Relaxed structures from a DFT study of an O vacancy near the interface of amorphous Al2O3 on amorphous InGa3Zn2O8

They can include metastable forms and reference structures, such as a clean host or a free molecule. Learned potentials proposed many of the starting structures, and made any amorphous part.

A reaction's end (Al52Ga30H2In10O157Zn20, charge +2), relaxed in r2SCAN:
271
Lattice="11 0 0 0 11 0 0 0 25.3497" pbc="T T T"
O 7.87 9.413 0.207
Ga 8.362 3.931 0.253
O 0.264 9.9 0.282
In 2.46 3.907 0.519
O 5.534 7.202 0.601
Zn 3.576 0.675 0.708
Zn 7.617 0.379 0.768
Ga 9.576 9.096 0.934
Ga 5.508 5.235 0.996
Ga 3.437 7.356 1.02
O 5.77 3.193 1.233
O 3.659 5.477 1.177
O 8.96 5.466 1.179
O 1.517 7.734 1.192
In 10.992 6.193 1.272
O 8.939 2.809 1.611
O 2.97 2.269 1.701
Zn 10.882 2.847 1.723
O 3.288 10.069 1.712
O 0.336 0.973 1.777
Zn 1.425 9.722 1.912
O 8.972 10.561 2.139
O 6.26 0.354 2.179
O 0.811 4.43 2.301
O 9.852 7.803 2.319
Ga 6.012 2.089 2.641
O 5.989 5.543 2.803
Zn 8.285 6.419 2.772
O 3.932 7.808 2.796
O 7.222 8.018 3.02
Ga 10.267 0.366 3.194
Zn 8.666 3.682 3.283
Ga 5.614 7.309 3.404
Ga 3.836 9.835 3.445
Ga 2.813 1.996 3.486
In 7.268 10.019 3.478
O 0.365 9.822 3.604
O 0.913 6.694 3.821
O 4.629 2.544 3.879
O 7.262 2.461 3.945
Zn 4.763 4.582 3.911
Ga 10.69 8.065 3.961
O 2.851 0.315 4.121
Ga 1.259 4.792 4.074
O 9.995 1.883 4.267
O 8.702 5.255 4.301
Zn 2.752 7.125 4.315
O 5.404 9.731 4.392
O 1.74 2.937 4.593
O 3.09 5.215 4.667
O 8.673 10.695 4.903
O 2.933 8.889 5.04
Zn 1.592 10.33 5.137
Ga 8.3 1.536 5.209
O 5.179 7.218 5.21
Ga 5.48 2.458 5.574
O 5.894 4.269 5.617
O 10.01 7.997 5.633
O 0.506 4.7 5.818
Zn 10.696 2.903 5.864
Ga 4.591 8.845 5.993
O 6.642 1.137 6.097
In 7.801 5.005 6.211
Zn 4.79 5.837 6.426
O 8.74 2.882 6.493
In 2.422 3.859 6.543
Zn 10.731 6.325 6.585
O 4.039 2.442 6.74
In 9.119 9.588 6.684
O 0.521 10.297 6.681
O 4.518 10.449 6.992
O 7.085 9.169 7.201
O 0.946 2.441 7.43
Ga 6.298 10.812 7.379
O 9.172 5.766 7.496
O 1.314 7.065 7.453
O 6.308 6.001 7.664
Zn 1.513 0.572 7.752
O 3.615 5.093 7.751
O 4.197 8.051 7.799
Ga 0.834 8.751 7.768
O 8.848 0.266 8.059
Ga 4.441 1.929 8.452
In 8.029 2.218 8.464
O 10.101 8.894 8.503
O 6.122 1.171 8.69
Zn 2.87 6.713 8.671
Ga 3.848 9.798 8.682
In 6.175 7.83 8.766
O 3.141 0.759 8.906
O 2.007 9.575 8.868
Ga 5.462 4.833 8.962
O 7.132 3.992 9.119
Ga 0.366 2.731 9.197
Zn 8.78 5.11 9.244
O 9.646 3.219 9.507
O 5.479 9.707 9.623
O 0.233 0.881 9.723
O 4.511 3.304 9.665
O 1.618 3.962 9.779
Ga 9.593 10.903 9.755
Ga 9.483 7.915 9.924
O 4.867 6.308 9.965
O 7.75 7.373 10.024
Zn 1.891 0.075 10.36
O 10.017 6.231 10.394
Zn 6.31 0.229 10.545
O 8.215 0.979 10.553
O 2.053 6.968 10.551
Ga 3.078 3.366 10.798
O 9.783 9.471 11.012
In 0.752 5.423 11.118
O 2.977 9.828 11.291
O 2.463 1.781 11.532
In 9.146 2.567 11.619
Zn 7.883 6.296 11.723
Ga 4.481 6.35 11.758
Ga 2.176 8.308 11.829
O 10.998 3.534 11.939
O 5.34 0.994 12.048
O 3.514 4.694 12.024
O 8.259 4.45 12.16
Zn 3.683 0.175 12.486
O 6.116 6.826 12.47
O 10.315 1.108 12.84
Ga 1.097 1.57 12.804
O 3.504 7.502 12.893
Ga 9.853 9.097 12.853
O 8.53 7.788 13.041
O 0.647 8.35 12.986
O 0.651 5.658 13.265
Ga 6.199 1.815 13.406
O 1.996 0.087 13.505
Ga 6.757 8.235 13.538
O 8.047 2.107 13.635
O 5.992 3.638 13.614
Al 0.069 4.066 13.635
Zn 4.114 4.09 13.722
Al 7.841 4.024 13.811
O 6.616 10.027 13.79
O 1.289 2.874 14.065
Al 0.722 7.077 14.253
O 9.734 10.033 14.441
Ga 9.485 0.958 14.582
O 9.596 4.044 14.6
Al 3.749 7.524 14.689
O 7.536 5.441 14.948
O 4.163 5.715 14.93
O 5.538 1.317 15.123
O 5.754 7.605 15.058
O 3.411 9.293 15.097
Al 2.051 10.485 15.13
O 2.116 6.849 15.263
O 10.371 7.315 15.334
Al 6.538 10.807 15.34
O 3.295 3.429 15.478
Al 5.797 5.825 15.574
Al 8.813 6.556 15.739
Al 1.525 2.524 15.823
Al 2.581 5.161 15.846
O 8.119 0.412 15.913
O 10.607 1.919 15.924
Al 9.987 9.025 15.946
O 2.359 0.962 16.041
Al 4.798 2.669 16.123
O 0.899 4.306 16.143
O 8.291 8.229 16.142
O 0.728 9.683 16.055
Al 9.988 3.622 16.367
O 5.798 4.1 16.37
O 5.842 9.771 16.566
Al 4.159 9.361 16.714
O 8.207 2.986 16.908
Al 7.417 4.574 16.88
Al 6.622 8.108 16.872
O 9.128 5.271 16.998
O 6.712 6.289 17.093
O 4.249 7.686 17.142
Al 8.086 1.311 17.431
O 2.76 5.337 17.597
O 4.39 1.997 17.664
O 3.034 10.223 17.66
O 1.668 2.55 17.803
Al 1.279 9.656 17.763
Al 2.802 1.048 17.916
O 10.28 9.119 18.14
O 10.45 3.525 18.211
Al 1.317 4.372 18.201
Al 3.01 6.996 18.157
O 6.646 0.751 18.3
O 1.563 8.01 18.265
O 9.473 0.889 18.457
Al 0.057 1.838 18.522
O 0.298 5.84 18.549
O 6.981 8.618 18.548
O 1.002 0.212 18.596
H 7.555 4.125 18.927
H 7.457 4.881 18.882
Al 9.731 5.136 18.871
Al 10.904 7.525 18.969
Al 5.233 1.67 19.204
O 9.046 6.829 19.234
Al 6.491 10.22 19.339
Al 9.585 10.333 19.326
O 3.515 0.978 19.68
Al 7.481 7.412 19.743
O 3.573 6.777 19.813
O 4.922 9.391 19.811
O 1.89 4.282 20.044
O 6.093 6.279 20.01
O 6.097 3.07 20.133
O 8.073 10.199 20.214
O 0.541 1.897 20.255
Al 1.078 0.161 20.485
O 5.848 0.59 20.593
O 9.772 4.7 20.599
Al 4.96 7.759 20.608
O 2.216 9.757 20.606
O 0.28 7.537 20.688
Al 3.864 10.518 20.692
Al 5.949 4.73 20.842
Al 2.919 5.503 20.825
O 10.537 10.326 20.777
Al 1.33 3.062 21.238
O 6.811 8.236 21.278
Al 6.66 1.906 21.497
O 4.285 4.577 21.476
Al 0.088 5.863 21.525
Al 1.825 8.186 21.569
O 3.746 8.211 21.894
Al 7.776 9.606 21.87
O 8.332 2.369 21.997
O 1.849 6.285 21.957
O 7.242 4.883 22.086
Al 8.962 4.24 22.155
O 1.094 0.403 22.277
O 2.676 2.475 22.302
O 0.39 4.022 22.366
O 4.01 10.982 22.479
Al 10.729 10.198 22.612
O 9.777 6.07 22.692
O 9.215 9.075 22.729
O 7.169 0.076 22.821
O 5.661 2.515 22.842
Al 4.109 3.376 22.771
Al 2.545 0.828 23.072
O 0.924 8.85 23.051
O 5.128 6.379 23.256
Al 8.517 1.357 23.473
Al 6.688 5.782 23.525
Al 4.297 7.861 23.51
Al 5.454 10.838 23.544
Al 9.327 7.49 23.568
O 10.02 0.487 23.875
O 9.302 3.822 23.962
O 5.538 9.118 23.978
Al 0.075 3.966 24.087
O 7.669 7.135 24.088
O 4.065 3.483 24.505
O 2.969 8.012 24.635
O 2.138 0.544 24.719
Al 5.74 2.607 24.815
Al 1.133 8.395 24.8
O 5.141 0.877 24.908
O 7.555 1.915 24.854
O 6.676 4.597 24.875
O 0.957 5.175 24.992
O 10.356 7.695 24.985
O 0.532 2.594 25.093
Al 6.663 8.241 25.078
Al 0.433 0.755 25.262

A reaction's end (Al52Ga30H2In10O157Zn20, charge +2), relaxed in HSE06:
271
Lattice="11 0 0 0 11 0 0 0 25.3497" pbc="T T T"
O 7.854 9.359 0.232
Ga 8.349 4.041 0.326
O 0.28 9.898 0.292
In 2.5 3.89 0.482
O 5.549 7.131 0.636
Zn 7.541 0.297 0.653
Zn 3.595 0.682 0.714
Ga 9.58 9.091 0.944
Ga 5.506 5.204 1.001
Ga 3.44 7.32 0.996
O 5.799 3.182 1.207
O 3.658 5.447 1.177
O 8.984 5.558 1.154
O 1.524 7.735 1.199
In 0.022 6.212 1.294
O 8.981 2.893 1.601
O 2.981 2.284 1.702
Zn 10.924 2.877 1.703
O 3.294 10.092 1.733
O 0.344 1.002 1.763
Zn 1.446 9.691 1.91
O 8.986 10.558 2.126
O 6.28 0.35 2.154
O 0.797 4.466 2.325
O 9.882 7.818 2.34
Ga 6.046 2.081 2.623
O 5.998 5.519 2.801
Zn 8.322 6.435 2.808
O 3.951 7.807 2.756
O 7.231 8.019 3.011
Ga 10.279 0.377 3.163
Zn 8.707 3.635 3.34
Ga 5.625 7.293 3.358
Ga 3.867 9.86 3.447
In 7.292 10.018 3.446
Ga 2.844 2.011 3.487
O 0.385 9.85 3.603
O 0.946 6.72 3.84
O 7.287 2.421 3.935
O 4.666 2.539 3.866
Zn 4.79 4.575 3.932
Ga 10.728 8.092 3.97
O 2.894 0.34 4.131
Ga 1.286 4.813 4.081
O 9.998 1.873 4.265
O 8.699 5.241 4.307
Zn 2.797 7.133 4.285
O 5.439 9.739 4.375
O 1.772 2.958 4.586
O 3.114 5.222 4.669
O 8.659 10.678 4.913
O 2.976 8.902 5.009
Zn 1.631 10.333 5.123
Ga 8.308 1.51 5.22
O 5.186 7.215 5.17
Ga 5.485 2.443 5.575
O 5.917 4.247 5.626
O 10.042 8.024 5.633
O 0.532 4.71 5.812
Zn 10.696 2.928 5.878
Ga 4.631 8.845 5.964
O 6.652 1.141 6.116
In 7.808 4.992 6.212
Zn 4.814 5.853 6.421
O 8.751 2.863 6.489
In 2.44 3.869 6.533
Zn 10.759 6.342 6.592
O 4.045 2.44 6.737
In 9.116 9.573 6.686
O 0.617 10.309 6.704
O 4.545 10.436 6.98
O 7.103 9.168 7.218
O 0.959 2.487 7.443
Ga 6.314 10.807 7.39
O 9.192 5.74 7.463
O 1.331 7.08 7.477
Zn 1.524 0.63 7.748
O 3.633 5.09 7.735
O 6.327 5.997 7.652
O 4.24 8.042 7.767
Ga 0.876 8.774 7.788
O 8.861 0.264 8.06
Ga 4.448 1.92 8.444
In 8.041 2.215 8.463
O 10.123 8.877 8.457
O 6.13 1.168 8.693
Zn 2.899 6.717 8.661
Ga 3.875 9.778 8.655
In 6.192 7.817 8.763
O 3.153 0.734 8.878
O 2.064 9.493 8.945
Ga 5.478 4.825 8.951
O 7.146 3.986 9.089
Ga 0.384 2.742 9.221
Zn 8.807 5.118 9.223
O 9.657 3.213 9.5
O 4.513 3.296 9.65
O 5.497 9.701 9.611
O 0.268 0.877 9.697
O 1.646 3.954 9.805
Ga 9.607 10.942 9.756
Ga 9.505 7.907 9.875
O 4.908 6.298 9.957
O 7.79 7.314 9.972
O 10.105 6.249 10.322
Zn 1.937 0.053 10.353
Zn 6.303 0.246 10.556
O 8.231 1.005 10.551
O 2.203 6.921 10.626
Ga 3.104 3.352 10.817
O 9.787 9.471 10.954
In 0.79 5.435 11.102
O 3.006 9.838 11.357
O 2.468 1.77 11.538
In 9.142 2.61 11.617
Zn 7.815 6.31 11.713
Ga 4.42 6.374 11.732
O 10.997 3.555 11.913
Ga 2.229 8.31 11.872
O 3.566 4.674 12.032
O 5.343 1.041 12.063
O 8.232 4.474 12.153
O 6.063 6.894 12.428
Zn 3.692 0.191 12.537
O 10.321 1.158 12.813
Ga 1.11 1.569 12.818
Ga 9.86 9.07 12.776
O 0.652 8.326 12.946
O 3.498 7.475 12.978
O 8.502 7.821 12.974
O 0.688 5.64 13.226
Ga 6.202 1.899 13.392
O 1.98 0.093 13.542
Ga 6.738 8.249 13.503
O 8.048 2.138 13.608
Al 0.086 4.06 13.607
O 6.016 3.701 13.688
Al 7.856 4.081 13.829
Zn 4.142 4.171 13.761
O 6.564 10.031 13.77
O 1.316 2.89 14.06
Al 0.757 7.048 14.205
O 9.749 10.05 14.328
Ga 9.474 0.98 14.53
O 9.609 4.063 14.56
Al 3.732 7.501 14.794
O 7.535 5.543 14.899
O 4.228 5.732 15.034
O 5.553 1.393 15.108
O 5.837 7.612 15.109
O 3.352 9.282 15.106
O 10.374 7.314 15.227
Al 2.005 10.48 15.165
O 2.102 6.786 15.264
Al 6.5 10.872 15.283
O 3.331 3.448 15.496
Al 5.883 5.819 15.655
Al 8.851 6.523 15.686
Al 1.514 2.519 15.827
Al 9.988 9.022 15.773
O 8.12 0.367 15.857
O 10.601 1.907 15.863
Al 2.592 5.138 15.891
O 2.333 0.957 16.055
O 8.349 8.238 16.089
O 0.659 9.684 16.084
Al 4.84 2.725 16.157
O 0.91 4.28 16.157
Al 9.983 3.595 16.332
O 5.873 4.154 16.5
O 5.76 9.841 16.481
Al 6.647 8.27 16.682
Al 4.098 9.373 16.719
O 8.229 2.908 16.836
O 9.175 5.23 16.891
O 4.164 7.672 17.051
Al 7.497 4.494 17.151
O 6.821 6.377 17.225
Al 8.109 1.247 17.392
O 4.373 1.972 17.643
O 2.746 5.326 17.634
O 2.953 10.193 17.666
O 1.646 2.531 17.817
Al 1.175 9.62 17.826
Al 2.765 1.024 17.919
O 6.645 0.718 18.25
O 10.417 3.475 18.196
Al 1.298 4.347 18.217
Al 2.993 6.993 18.17
O 1.525 7.959 18.274
O 10.317 9.112 18.29
O 6.921 8.657 18.412
O 9.446 0.83 18.481
Al 0.029 1.815 18.547
O 0.982 0.219 18.627
O 0.268 5.768 18.607
H 7.834 4.525 18.816
Al 9.659 5.059 18.859
Al 7.342 7.025 18.903
Al 10.852 7.465 18.984
O 9.043 6.79 19.058
Al 5.216 1.63 19.168
H 6.885 3.375 19.322
Al 6.488 10.213 19.339
Al 9.522 10.28 19.401
O 3.534 0.938 19.668
O 6.041 3.303 19.798
O 3.621 6.796 19.808
O 4.904 9.447 19.785
O 1.932 4.258 20.043
O 6.123 6.373 19.997
O 0.523 1.911 20.277
O 8.002 10.073 20.26
Al 1.001 0.167 20.512
O 5.945 0.753 20.543
O 9.782 4.736 20.626
O 2.116 9.74 20.587
O 0.195 7.516 20.72
Al 5.014 7.845 20.674
Al 3.758 10.453 20.678
Al 5.964 4.839 20.813
Al 2.941 5.513 20.794
O 10.452 10.391 20.854
Al 1.363 3.062 21.232
O 4.322 4.561 21.431
Al 0.069 5.846 21.519
Al 1.758 8.174 21.573
O 6.415 8.36 21.648
Al 6.795 1.523 21.853
O 1.832 6.273 21.911
O 3.656 8.236 21.889
Al 7.649 9.502 21.923
O 8.378 2.364 22.06
Al 8.941 4.294 22.131
O 7.226 4.901 22.083
O 1.079 0.406 22.297
O 2.708 2.473 22.291
O 0.421 4.011 22.369
O 3.976 10.96 22.444
Al 4.158 3.366 22.738
Al 10.672 10.219 22.655
O 5.708 2.527 22.823
O 9.784 5.991 22.783
O 9.157 9.077 22.776
O 6.965 10.973 22.787
Al 2.542 0.834 23.059
O 0.872 8.851 23.059
O 5.048 6.321 23.296
Al 6.641 5.802 23.517
Al 4.257 7.838 23.481
Al 9.309 7.48 23.584
Al 5.355 10.724 23.569
Al 8.902 1.868 23.7
O 10.089 0.581 23.961
O 9.351 3.672 23.99
Al 0.143 4.004 24.081
O 7.643 7.125 24.089
O 5.399 9.078 24.163
O 4.101 3.472 24.475
O 2.928 7.947 24.62
O 2.172 0.548 24.713
O 7.567 1.9 24.846
Al 5.768 2.577 24.787
Al 1.119 8.388 24.799
O 5.14 0.861 24.883
O 6.716 4.609 24.867
O 0.982 5.196 25.014
O 10.349 7.7 24.996
O 0.605 2.625 25.084
Al 6.631 8.2 25.108
Al 0.486 0.757 25.281

A reaction's end (Al52Ga30H2In10O157Zn20, charge +2), relaxed in HSE06:
271
Lattice="11 0 0 0 11 0 0 0 25.3497" pbc="T T T"
Ga 8.365 3.954 0.24
O 7.861 9.405 0.219
O 0.255 9.896 0.271
In 2.478 3.912 0.493
O 5.542 7.188 0.614
Zn 7.583 0.356 0.746
Zn 3.57 0.688 0.69
Ga 9.57 9.093 0.927
Ga 5.508 5.237 0.992
Ga 3.44 7.348 0.987
O 5.771 3.195 1.227
O 3.659 5.476 1.158
O 8.958 5.488 1.164
In 10.981 6.195 1.243
O 1.51 7.724 1.172
O 8.957 2.848 1.598
O 0.327 0.987 1.739
O 2.955 2.289 1.696
Zn 10.9 2.867 1.67
O 3.276 10.107 1.734
Zn 1.426 9.705 1.885
O 8.971 10.555 2.144
O 6.269 0.364 2.19
O 0.783 4.46 2.307
O 9.862 7.809 2.315
Ga 6.023 2.099 2.636
O 5.979 5.548 2.797
Zn 8.289 6.435 2.763
O 3.933 7.821 2.761
O 7.219 8.026 3.029
Ga 10.278 0.384 3.15
Zn 8.66 3.686 3.274
Ga 5.606 7.316 3.375
Ga 3.841 9.867 3.448
Ga 2.82 2.013 3.481
In 7.272 10.02 3.471
O 0.365 9.841 3.588
O 0.918 6.72 3.85
O 7.269 2.461 3.944
O 4.639 2.555 3.874
Zn 4.766 4.593 3.917
Ga 10.695 8.086 3.952
O 2.868 0.345 4.141
Ga 1.258 4.814 4.066
O 9.997 1.848 4.279
O 8.685 5.26 4.292
Zn 2.768 7.137 4.274
O 5.41 9.733 4.383
O 1.749 2.959 4.585
O 3.088 5.224 4.659
O 8.616 10.686 4.939
O 2.944 8.9 5.016
Zn 1.592 10.324 5.111
Ga 8.298 1.531 5.207
O 5.163 7.218 5.186
Ga 5.471 2.469 5.572
O 5.899 4.273 5.625
O 10.025 8.041 5.63
O 0.51 4.711 5.807
Zn 10.699 2.915 5.856
Ga 4.592 8.843 5.969
O 6.635 1.167 6.113
In 7.805 4.995 6.187
Zn 4.805 5.855 6.439
O 8.741 2.879 6.49
In 2.427 3.883 6.519
Zn 10.735 6.348 6.565
O 4.036 2.457 6.743
In 9.105 9.59 6.693
O 0.591 10.318 6.705
O 4.527 10.436 6.985
O 7.094 9.183 7.239
O 0.956 2.483 7.441
Ga 6.296 10.822 7.364
O 9.165 5.768 7.458
O 1.283 7.09 7.49
Zn 1.544 0.63 7.725
O 3.602 5.103 7.74
O 6.315 5.997 7.679
O 4.218 8.042 7.783
Ga 0.847 8.787 7.794
O 8.862 0.279 8.066
Ga 4.444 1.931 8.447
In 8.037 2.216 8.459
O 10.103 8.921 8.506
O 6.122 1.167 8.692
Zn 2.857 6.72 8.656
Ga 3.864 9.781 8.664
In 6.178 7.83 8.77
O 3.148 0.748 8.885
O 2.047 9.517 8.929
Ga 5.481 4.833 8.975
O 7.143 3.98 9.125
Ga 0.377 2.729 9.212
Zn 8.803 5.1 9.199
O 9.654 3.212 9.507
O 5.469 9.696 9.636
O 0.254 0.88 9.722
O 4.504 3.308 9.654
O 1.623 3.951 9.823
Ga 9.609 10.918 9.757
Ga 9.48 7.924 9.911
O 4.908 6.303 9.988
O 7.755 7.382 10.026
Zn 1.92 0.055 10.346
O 10.029 6.241 10.361
Zn 6.311 0.233 10.544
O 8.232 0.988 10.563
O 2.104 6.93 10.593
Ga 3.094 3.363 10.82
O 9.782 9.471 11.011
In 0.738 5.425 11.101
O 2.976 9.83 11.349
O 2.475 1.774 11.546
In 9.147 2.578 11.624
Zn 7.871 6.297 11.715
Ga 4.487 6.35 11.767
Ga 2.212 8.29 11.847
O 10.985 3.535 11.935
O 3.584 4.673 12.044
O 5.364 1.012 12.071
O 8.26 4.461 12.195
Zn 3.698 0.183 12.506
O 6.116 6.835 12.499
Ga 1.121 1.557 12.828
Ga 9.875 9.074 12.838
O 10.334 1.123 12.851
O 3.516 7.476 12.941
O 8.552 7.774 13.047
O 0.662 8.325 12.975
O 0.662 5.638 13.234
Ga 6.219 1.862 13.402
O 2.016 0.094 13.55
Ga 6.789 8.222 13.541
O 8.067 2.116 13.636
Al 0.082 4.051 13.621
O 6.035 3.666 13.693
Al 7.867 4.031 13.847
Zn 4.17 4.144 13.76
O 6.61 10.004 13.794
O 1.316 2.884 14.067
Al 0.744 7.043 14.219
O 9.769 10.014 14.424
Ga 9.505 0.94 14.574
O 9.622 4.071 14.607
Al 3.712 7.498 14.747
O 4.217 5.738 15.004
O 5.561 1.365 15.121
O 7.538 5.407 15.086
O 5.901 7.582 15.147
O 3.414 9.267 15.106
Al 2.073 10.48 15.167
O 2.108 6.786 15.253
O 10.419 7.287 15.32
Al 6.527 10.853 15.303
O 3.334 3.441 15.488
Al 5.805 5.849 15.743
Al 1.548 2.51 15.827
Al 8.898 6.505 15.752
O 8.128 0.376 15.889
O 10.637 1.894 15.891
Al 2.594 5.136 15.877
Al 10.045 9.004 15.91
O 2.393 0.964 16.053
O 8.378 8.194 16.138
O 0.745 9.672 16.074
Al 4.824 2.692 16.161
O 0.927 4.273 16.167
Al 10.035 3.575 16.363
O 5.808 4.142 16.507
O 5.812 9.815 16.507
Al 6.689 8.247 16.723
Al 4.155 9.338 16.731
O 8.241 2.908 16.846
Al 7.496 4.491 16.868
O 9.187 5.198 16.986
O 4.214 7.633 17.059
O 6.825 6.319 17.291
Al 8.103 1.248 17.427
O 2.797 5.314 17.616
O 3.011 10.196 17.642
O 4.414 1.977 17.675
O 1.686 2.523 17.814
Al 1.265 9.625 17.8
Al 2.816 1.023 17.93
O 10.457 3.463 18.214
Al 1.38 4.327 18.232
Al 3.032 6.976 18.181
O 10.314 9.085 18.163
O 6.665 0.703 18.303
O 1.573 7.966 18.262
O 6.953 8.617 18.449
O 9.487 0.829 18.45
Al 0.069 1.796 18.538
O 1.014 0.2 18.604
O 0.356 5.777 18.582
H 7.694 4.5 18.869
Al 9.797 5.057 18.877
Al 7.355 7 18.963
Al 10.907 7.469 18.952
H 7.296 3.862 19.077
O 9.063 6.731 19.059
Al 5.253 1.619 19.21
Al 9.569 10.273 19.344
Al 6.485 10.163 19.383
O 3.538 0.94 19.672
O 4.864 9.388 19.698
O 3.644 6.768 19.814
O 1.958 4.248 20.047
O 6.152 6.299 20.043
O 6.126 3.071 20.126
O 8.063 10.107 20.211
O 0.557 1.893 20.262
Al 1.055 0.154 20.498
O 5.88 0.578 20.591
O 9.777 4.703 20.616
O 2.169 9.742 20.575
O 0.231 7.52 20.675
Al 5.021 7.832 20.669
Al 3.83 10.457 20.677
Al 2.95 5.512 20.823
O 10.514 10.339 20.789
Al 5.967 4.743 20.867
Al 1.357 3.057 21.24
Al 6.681 1.875 21.518
O 4.306 4.578 21.487
Al 0.078 5.858 21.529
O 6.437 8.495 21.539
Al 1.789 8.181 21.558
O 1.839 6.292 21.912
O 3.679 8.252 21.876
Al 7.705 9.585 21.88
O 8.339 2.388 22
O 7.23 4.889 22.12
Al 8.945 4.262 22.171
O 1.089 0.382 22.282
O 2.69 2.456 22.3
O 0.428 4.034 22.357
O 4.008 10.971 22.452
Al 10.694 10.189 22.612
O 9.778 6.058 22.71
O 9.175 9.073 22.724
O 7.173 0.125 22.823
O 5.668 2.516 22.832
Al 4.12 3.36 22.763
O 0.885 8.834 23.038
Al 2.548 0.807 23.058
O 5.096 6.416 23.264
Al 8.517 1.374 23.475
Al 6.652 5.812 23.533
Al 4.288 7.921 23.481
Al 5.452 10.843 23.524
Al 9.306 7.494 23.557
O 10.012 0.488 23.871
O 9.315 3.813 23.958
Al 0.085 3.963 24.068
O 7.651 7.148 24.088
O 5.471 9.166 24.089
O 4.074 3.487 24.491
O 2.954 8.015 24.619
O 2.138 0.532 24.704
Al 5.748 2.612 24.807
Al 1.12 8.392 24.785
O 5.135 0.893 24.886
O 7.558 1.924 24.86
O 6.673 4.611 24.875
O 0.959 5.157 24.995
O 10.342 7.698 24.976
O 0.549 2.589 25.062
Al 6.64 8.248 25.08
Al 0.432 0.752 25.233
